Relaxed crystal structures

CsInSn3Se2S6 (P-3m1), relaxed in r2SCAN+rVV10:
{"group": "P-3m1", "cell": {"a": 7.466, "c": 8.427}, "sites": [["Cs", "1b", 0, 0, 0.5], ["In", "1a", 0, 0, 0], ["Sn", "3e", 0.5, 0, 0], ["S", "6i", 0.1712, 0.8288, 0.1703], ["Se", "2d", "1/3", "2/3", 0.8059]]}
